Relaxed structures from a DFT study of the aqueous cleavage of the Si-C bond of Si(OH)3-CH2SiH3 (a cluster model of SiC or SiCO) by F⁻; no further explicit waters

They can include metastable forms and fragments. Learned potentials proposed many of the starting structures.

The reactants' complex (1 C, 1 F, 8 H, 3 O and 2 Si atoms, charge -1, singlet), relaxed in B3LYP-D4 in a continuum of water:
15
pbc="F F F"
O -1.691 0.174 -0.474
Si -0.106 0.292 -0.747
O 0.103 1.577 -1.784
O 0.549 -1.062 -1.456
C 0.834 0.513 0.833
Si 0.643 -0.812 2.141
F -3.327 0.21 -2.22
H -2.417 0.194 -1.273
H 0.996 1.732 -2.126
H 0.205 -1.329 -2.322
H 1.909 0.601 0.592
H 0.53 1.476 1.281
H 1.081 -2.138 1.632
H 1.464 -0.494 3.341
H -0.772 -0.933 2.581

The products' complex (1 C, 1 F, 8 H, 3 O and 2 Si atoms, charge -1, singlet), relaxed in B3LYP-D4 in a continuum of water:
15
pbc="F F F"
O 1.238 1.454 1.137
Si 1.898 -0.066 1.276
O 0.938 -1.174 1.812
O 2.69 -0.341 -0.158
C -0.809 -0.441 -1.437
Si -2.215 0.139 -0.352
F 3.206 0.172 2.235
H 0.358 1.56 1.527
H -0.208 -1.2 -0.912
H 2.128 -0.531 -0.923
H -0.151 0.4 -1.708
H -1.199 -0.89 -2.366
H -1.723 0.843 0.861
H -3.05 -1.008 0.097
H -3.101 1.081 -1.089

An intermediate (1 C, 1 F, 8 H, 3 O and 2 Si atoms, charge -1, singlet), relaxed in B3LYP-D4 in a continuum of water:
15
pbc="F F F"
O -1.652 -1.709 -1.069
Si -0.786 -0.583 -0.138
O -1.247 -0.353 1.484
O -1.82 0.731 -0.66
C 0.763 0.255 -0.818
Si 1.65 1.31 0.434
F 0.234 -1.963 0.443
H -1.305 -2.605 -0.955
H -0.835 -1.007 2.067
H -2.734 0.64 -0.355
H 1.482 -0.499 -1.18
H 0.501 0.908 -1.667
H 2.088 0.517 1.616
H 0.787 2.414 0.935
H 2.874 1.942 -0.137
